Relaxed structures: P63/m Ba4Ta2O9(10-12) on I41/amd ScPO4(100)

1 cell of Ba4Ta2O9(10-12) on 3 of ScPO4(100), with [1-210] along [001]; the film is strained by +1.0% and −4.5% in the plane and +1.9% along its normal. The learned potential PET-MAD placed the film on the substrate, for up to three pairs of terminations. DFT then relaxed up to 6 Å on each side of the interface, with the rest of the substrate held and the rest of the film rigid, and the same atoms of each slab alone.

The interface (40 Ba, 234 O, 36 P, 36 Sc and 20 Ta atoms), relaxed in r2SCAN+rVV10:
366
Lattice="5.7973 0 0 0 19.6867 0 0 0 57.6" pbc="T T F"
O 5.401 0 7.24
O 4.744 3.28 7.238
O 5.401 6.562 7.24
O 4.744 9.842 7.238
O 5.401 13.125 7.24
O 4.744 16.404 7.238
P 4.351 -0.001 8.326
O 3.33 1.168 8.313
O 1.02 2.113 8.311
P 5.794 3.281 8.325
O 1.019 4.449 8.309
O 3.327 5.394 8.308
P 4.351 6.561 8.326
O 3.33 7.73 8.313
O 1.02 8.675 8.311
P 5.794 9.843 8.325
O 1.019 11.012 8.309
O 3.327 11.956 8.308
P 4.351 13.124 8.326
O 3.33 14.292 8.313
O 1.02 15.237 8.311
P 5.794 16.405 8.325
O 1.019 17.574 8.309
O 3.327 18.518 8.308
Sc 1.358 -0.001 8.483
Sc 2.99 3.281 8.486
Sc 1.358 6.561 8.483
Sc 2.99 9.844 8.486
Sc 1.358 13.124 8.483
Sc 2.99 16.406 8.486
O 5.255 -0.002 9.608
O 4.89 3.282 9.608
O 5.255 6.56 9.608
O 4.89 9.844 9.608
O 5.255 13.123 9.608
O 4.89 16.407 9.608
O 1.911 -0.001 10.511
O 2.434 3.282 10.511
O 1.911 6.561 10.511
O 2.434 9.844 10.511
O 1.911 13.123 10.511
O 2.434 16.406 10.511
P 2.894 0 11.697
Sc 5.777 0.001 11.685
O 3.864 1.189 11.696
O 0.482 2.093 11.696
P 1.454 3.281 11.698
Sc 4.371 3.283 11.685
O 0.483 4.469 11.698
O 3.865 5.374 11.698
P 2.894 6.562 11.697
Sc 5.777 6.564 11.685
O 3.864 7.751 11.696
O 0.482 8.655 11.696
P 1.454 9.843 11.698
Sc 4.371 9.845 11.685
O 0.483 11.031 11.698
O 3.865 11.936 11.698
P 2.894 13.124 11.697
Sc 5.777 13.126 11.685
O 3.864 14.313 11.696
O 0.482 15.217 11.696
P 1.454 16.405 11.698
Sc 4.371 16.407 11.685
O 0.483 17.594 11.698
O 3.865 18.498 11.698
O 1.927 0 12.884
O 2.421 3.281 12.884
O 1.927 6.562 12.884
O 2.421 9.843 12.884
O 1.927 13.124 12.884
O 2.421 16.406 12.884
O 5.32 0 13.793
O 4.825 3.281 13.793
O 5.32 6.562 13.793
O 4.825 9.843 13.793
O 5.32 13.124 13.793
O 4.825 16.406 13.793
Sc 1.449 0 14.979
P 4.348 0 14.979
O 3.376 1.186 14.979
O 0.972 2.095 14.979
P 0 3.281 14.979
Sc 2.899 3.281 14.979
O 0.972 4.467 14.979
O 3.376 5.376 14.979
Sc 1.449 6.562 14.979
P 4.348 6.562 14.979
O 3.376 7.748 14.979
O 0.972 8.657 14.979
P 0 9.843 14.979
Sc 2.899 9.843 14.979
O 0.972 11.029 14.979
O 3.376 11.938 14.979
Sc 1.449 13.124 14.979
P 4.348 13.124 14.979
O 3.376 14.31 14.979
O 0.972 15.22 14.979
P 0 16.406 14.979
Sc 2.899 16.406 14.979
O 0.972 17.592 14.979
O 3.376 18.501 14.979
O 5.32 0 16.165
O 4.825 3.281 16.165
O 5.32 6.562 16.165
O 4.825 9.843 16.165
O 5.32 13.124 16.165
O 4.825 16.406 16.165
O 1.927 0 17.074
O 2.421 3.281 17.074
O 1.927 6.562 17.074
O 2.421 9.843 17.074
O 1.927 13.124 17.074
O 2.421 16.406 17.074
Sc 0 0 18.26
P 2.899 0 18.26
O 3.871 1.186 18.26
O 0.477 2.095 18.26
P 1.449 3.281 18.26
Sc 4.348 3.281 18.26
O 0.477 4.467 18.26
O 3.871 5.376 18.26
Sc 0 6.562 18.26
P 2.899 6.562 18.26
O 3.871 7.748 18.26
O 0.477 8.657 18.26
P 1.449 9.843 18.26
Sc 4.348 9.843 18.26
O 0.477 11.029 18.26
O 3.871 11.938 18.26
Sc 0 13.124 18.26
P 2.899 13.124 18.26
O 3.871 14.31 18.26
O 0.477 15.22 18.26
P 1.449 16.406 18.26
Sc 4.348 16.406 18.26
O 0.477 17.592 18.26
O 3.871 18.501 18.26
O 1.927 0 19.446
O 2.421 3.281 19.446
O 1.927 6.562 19.446
O 2.421 9.843 19.446
O 1.927 13.124 19.446
O 2.421 16.406 19.446
O 5.32 0 20.355
O 4.825 3.281 20.355
O 5.32 6.562 20.355
O 4.825 9.843 20.355
O 5.32 13.124 20.355
O 4.825 16.406 20.355
P 4.352 -0.002 21.545
Sc 2.879 3.293 21.544
P 5.797 3.28 21.541
O 3.383 5.354 21.54
P 4.352 6.55 21.543
Sc 1.466 6.599 21.545
O 3.375 7.727 21.547
O 0.965 8.645 21.508
Sc 2.926 9.849 21.542
P 5.793 9.845 21.55
O 0.97 11.039 21.509
P 4.353 13.14 21.543
O 3.383 14.335 21.535
O 0.975 15.225 21.545
Sc 2.873 16.389 21.55
P 5.794 16.404 21.541
Sc 1.465 19.683 21.532
O 3.379 1.187 21.553
O 0.971 2.088 21.551
O 0.973 4.464 21.555
O 3.377 11.962 21.552
Sc 1.466 13.096 21.553
O 0.966 17.599 21.554
O 3.38 18.496 21.551
O 5.336 0.001 22.736
O 4.812 3.269 22.732
O 5.331 6.529 22.735
O 4.82 9.847 22.721
O 5.338 13.169 22.726
O 4.811 16.408 22.734
O 2.353 9.82 23.485
O 1.975 13.21 23.643
O 1.977 19.663 23.642
O 2.389 3.273 23.681
O 1.994 6.511 23.652
O 2.355 16.403 23.689
O 0.41 8.632 24.726
P 1.411 9.815 24.697
O 0.471 11.036 24.711
Sc 4.314 3.259 24.758
Sc 0.054 6.597 24.769
Sc 0.075 13.068 24.76
Sc 4.284 16.372 24.75
Sc 0.064 19.676 24.785
O 3.908 1.153 24.925
O 0.456 2.071 24.893
P 1.457 3.255 24.926
O 3.906 5.314 24.94
P 2.897 6.497 24.914
O 3.894 11.997 24.868
P 2.881 13.152 24.916
O 3.936 18.499 24.899
P 2.912 19.653 24.875
O 0.433 4.413 24.962
O 3.915 7.65 25.007
Sc 4.301 9.885 25.026
O 3.908 14.329 24.978
O 0.423 15.252 24.998
P 1.454 16.41 24.965
O 0.434 17.588 24.971
O 2.375 9.732 25.834
O 1.86 6.481 26.033
O 1.846 13.148 26.022
O 1.907 19.634 26.019
O 2.462 3.216 26.075
O 2.486 16.438 26.08
O 4.638 10.126 26.901
O 5.505 1.501 28.011
Ba 2.574 8.335 28.016
O 1.433 10.65 27.978
Ba 2.37 1.377 28.239
O 5.672 8.107 28.335
Ta 5.543 10.249 28.583
O 5.179 12.011 29.296
Ba 2.334 4.753 29.839
O 4.002 9.587 29.808
Ba 2.571 11.765 29.801
O 3.963 19.585 29.823
Ta 5.271 1.479 29.868
O 3.662 6.831 29.986
Ba 5.331 14.496 29.998
Ba 2.299 17.602 29.952
O 3.83 2.685 30.097
Ta 5.271 7.771 30.247
O 0.804 9.478 30.267
O 0.834 19.593 30.289
O 0.877 2.686 30.381
O 5.503 17.065 30.487
O 0.671 6.409 30.748
O 1.358 13.683 31.349
Ta 5.144 18.655 31.517
O 5.051 0.986 32.037
Ba 2.372 8.27 31.959
O 4.904 8.329 32.042
O 4.107 13.856 32.004
O 3.375 18.265 32.081
Ba 2.4 1.375 32.18
Ba 5.377 11.038 32.229
O 2.675 11.416 32.416
Ba 5.382 4.074 32.46
O 2.741 4.454 32.495
Ta 2.466 13.448 32.886
O 0.239 18.293 33.115
O 2.123 15.061 33.81
O 1.259 9.607 33.913
O 1.029 12.49 34.133
Ba 5.331 14.815 34.152
O 1.27 2.779 34.332
Ta 2.435 4.566 34.378
O 0.807 5.508 34.368
Ba 5.347 7.755 34.428
Ba 2.449 17.599 34.427
O 4.08 9.994 34.482
Ta 2.457 10.942 34.476
O 3.62 12.733 34.526
Ba 5.359 0.695 34.698
O 3.861 3.023 34.724
O 3.632 5.905 34.934
O 2.766 0.45 35.042
O 4.176 16.425 35.924
Ta 2.426 2.056 35.984
Ba 5.328 11.521 36.248
O 2.117 11.036 36.342
O 2.196 4.127 36.477
O 1.186 16.746 36.526
Ba 5.309 4.253 36.665
Ba 2.482 14.118 36.697
O 0.803 1.633 36.837
O 5.598 14.25 36.893
O 5.672 7.329 37.024
Ba 2.462 6.854 37.115
O 3.608 1.937 37.446
Ta 5.365 16.316 37.383
O 5.022 17.923 38.322
O 4.157 12.47 38.426
O 3.928 15.352 38.646
Ba 2.432 17.677 38.664
O 4.168 5.641 38.844
Ba 5.348 0.775 38.939
Ta 5.334 7.429 38.891
O 3.706 8.37 38.88
Ba 2.449 10.618 38.94
O 1.182 12.856 38.995
Ta 5.356 13.804 38.988
O 0.722 15.595 39.039
Ba 2.46 3.558 39.21
O 0.963 5.886 39.236
O 0.733 8.768 39.446
O 5.665 3.312 39.555
O 1.278 19.287 40.436
Ta 5.325 4.918 40.496
Ba 2.429 14.383 40.76
O 5.015 13.898 40.854
O 5.095 6.989 40.989
O 4.085 19.608 41.038
Ba 2.41 7.115 41.177
Ba 5.381 16.98 41.209
O 3.702 4.496 41.35
O 2.7 17.113 41.405
O 2.773 10.191 41.536
Ba 5.36 9.716 41.627
Ta 2.466 19.178 41.895
O 0.709 4.799 41.958
O 2.123 1.099 42.834
O 1.259 15.332 42.938
Ba 5.331 0.853 43.176
O 1.029 18.214 43.158
O 1.27 8.504 43.356
Ta 2.435 10.291 43.403
O 0.807 11.233 43.392
Ba 2.449 3.637 43.452
Ba 5.347 13.48 43.452
O 4.08 15.719 43.507
Ta 2.457 16.667 43.501
O 3.62 18.458 43.551
Ba 5.359 6.42 43.722
O 3.861 8.748 43.749
O 3.632 11.63 43.958
O 2.766 6.174 44.067
Ta 2.406 7.808 45.028
O 0.612 3.538 45.234
O 2.165 16.738 45.391
Ba 5.315 17.064 45.36
O 3.638 2.84 45.456
O 2.224 9.762 45.496
Ba 2.533 0.323 45.743
Ba 5.351 10.401 45.718
O 5.58 0.752 45.814
O 0.793 7.192 45.861
O 5.764 13.281 45.9
Ba 2.584 13.165 46.063
Ta 5.253 2.752 46.51
O 3.383 7.361 46.626
Ba 2.367 4.602 46.834
O 4.371 18.399 47.341
O 4.863 4.386 47.463
O 4.249 14.93 47.543
O 3.961 1.561 47.727
O 4.098 11.932 47.719
Ta 5.514 13.556 47.802
O 0.792 2.085 47.858
O 1.006 11.781 47.887
Ta 5.409 0.143 47.983
Ba 5.364 6.923 47.973
O 1.381 19.063 48.015
O 1.32 14.508 48.136
Ba 2.519 16.703 48.065
O 5.379 9.369 48.21
Ba 2.483 9.668 48.23
Ta 5.394 10.978 49.348
Ba 2.494 1.075 49.593
O 5.327 12.993 49.732
O 5.005 0.173 49.784
Ba 2.454 12.754 50.026
O 3.817 10.605 50.229
O 1.039 10.585 50.394

The strained slab of P63/m Ba4Ta2O9(10-12) alone (40 Ba, 90 O and 20 Ta atoms), relaxed in r2SCAN+rVV10:
150
Lattice="5.7973 0 0 0 19.6867 0 0 0 36" pbc="T T F"
O 3.882 10.651 6.514
O 1.083 10.627 6.697
Ba 2.449 8.47 6.926
O 5.724 1.427 7.168
O 5.378 8.24 7.211
Ba 2.425 0.489 7.349
Ta 5.304 10.259 7.587
Ba 2.409 11.565 8.724
O 5.331 11.865 8.731
O 3.581 6.741 8.808
O 3.527 2.175 8.929
Ba 2.378 4.525 8.871
Ta 5.308 1.419 8.972
O 3.908 9.468 9.041
Ba 5.325 14.322 8.966
O 4.141 19.165 9.046
Ta 5.191 7.686 9.144
O 0.956 0.01 9.216
O 0.814 9.292 9.216
O 0.641 6.301 9.423
O 0.046 16.86 9.453
O 0.539 2.85 9.634
Ba 2.533 16.623 10.117
O 1.538 13.899 10.293
Ta 5.447 18.488 10.415
Ba 2.32 8.051 10.894
O 4.931 7.977 11.037
O 5.106 0.8 11.115
O 4.124 14.046 11.085
Ba 2.366 1.255 11.213
Ba 5.349 10.859 11.223
O 2.682 11.494 11.435
O 2.738 4.522 11.537
O 1.256 18.409 11.476
Ba 5.382 4.24 11.566
O 4.287 17.697 11.681
Ta 2.497 13.452 11.912
O 2.139 15.089 12.862
O 1.274 9.636 12.965
O 1.045 12.518 13.185
Ba 5.346 14.844 13.204
O 1.285 2.808 13.384
Ta 2.451 4.595 13.43
O 0.823 5.537 13.42
Ba 5.363 7.784 13.48
O 4.096 10.022 13.534
Ta 2.473 10.97 13.528
Ba 2.465 17.628 13.479
O 3.636 12.762 13.578
Ba 5.375 0.724 13.75
O 3.877 3.052 13.776
O 3.647 5.934 13.986
O 2.781 0.478 14.095
Ta 2.442 2.084 15.036
O 4.192 16.454 14.976
Ba 5.343 11.55 15.3
O 2.132 11.064 15.394
O 2.211 4.156 15.529
O 1.202 16.775 15.578
Ba 5.324 4.281 15.717
Ba 2.498 14.147 15.749
O 0.818 1.662 15.889
O 5.614 14.279 15.945
O 5.687 7.357 16.076
Ba 2.477 6.882 16.167
Ta 5.38 16.344 16.435
O 3.623 1.966 16.498
O 5.037 17.952 17.374
O 4.173 12.499 17.478
O 3.943 15.381 17.698
Ba 2.448 17.706 17.716
O 4.184 5.67 17.896
Ta 5.349 7.457 17.943
O 3.721 8.399 17.932
Ba 5.363 0.803 17.991
Ba 2.464 10.646 17.992
O 1.197 12.885 18.047
Ta 5.371 13.833 18.04
O 0.737 15.624 18.091
Ba 2.476 3.586 18.262
O 0.978 5.914 18.288
O 0.749 8.797 18.498
O 5.68 3.341 18.607
Ta 5.34 4.947 19.548
O 1.293 19.316 19.488
Ba 2.445 14.412 19.812
O 5.031 13.927 19.906
O 5.11 7.018 20.041
O 4.101 19.637 20.09
Ba 2.426 7.144 20.229
Ba 5.396 17.009 20.261
O 3.717 4.524 20.402
O 2.715 17.141 20.457
O 2.788 10.22 20.588
Ba 5.376 9.745 20.679
Ta 2.482 19.207 20.947
O 0.725 4.828 21.01
O 2.139 1.128 21.886
O 1.274 15.361 21.99
Ba 5.346 0.882 22.228
O 1.045 18.243 22.21
O 1.285 8.532 22.408
O 0.823 11.261 22.445
Ba 2.465 3.666 22.504
Ta 2.451 10.32 22.455
Ba 5.363 13.509 22.504
O 4.096 15.747 22.559
Ta 2.473 16.695 22.553
O 3.636 18.486 22.603
Ba 5.375 6.449 22.774
O 3.877 8.777 22.801
O 3.647 11.659 23.01
O 2.781 6.203 23.119
Ta 2.421 7.836 24.08
O 0.627 3.566 24.286
O 2.181 16.766 24.443
Ba 5.33 17.092 24.412
O 3.653 2.869 24.509
O 2.24 9.791 24.548
Ba 2.548 0.351 24.795
Ba 5.367 10.43 24.77
O 5.596 0.781 24.866
O 0.808 7.221 24.913
O 5.779 13.31 24.952
Ba 2.6 13.194 25.115
Ta 5.269 2.78 25.562
O 3.398 7.39 25.678
Ba 2.382 4.631 25.886
O 4.386 18.428 26.394
O 4.879 4.415 26.515
O 4.264 14.958 26.595
O 3.976 1.59 26.779
O 4.114 11.96 26.771
O 0.808 2.114 26.91
O 1.022 11.809 26.939
Ta 5.529 13.584 26.854
Ta 5.424 0.172 27.035
Ba 5.379 6.952 27.025
Ba 2.535 16.732 27.117
O 1.397 19.092 27.067
O 1.335 14.536 27.188
O 5.395 9.398 27.262
Ba 2.498 9.696 27.283
Ta 5.409 11.007 28.4
Ba 2.51 1.104 28.645
O 5.02 0.202 28.836
O 5.343 13.022 28.784
Ba 2.47 12.782 29.078
O 3.833 10.634 29.281
O 1.054 10.613 29.446
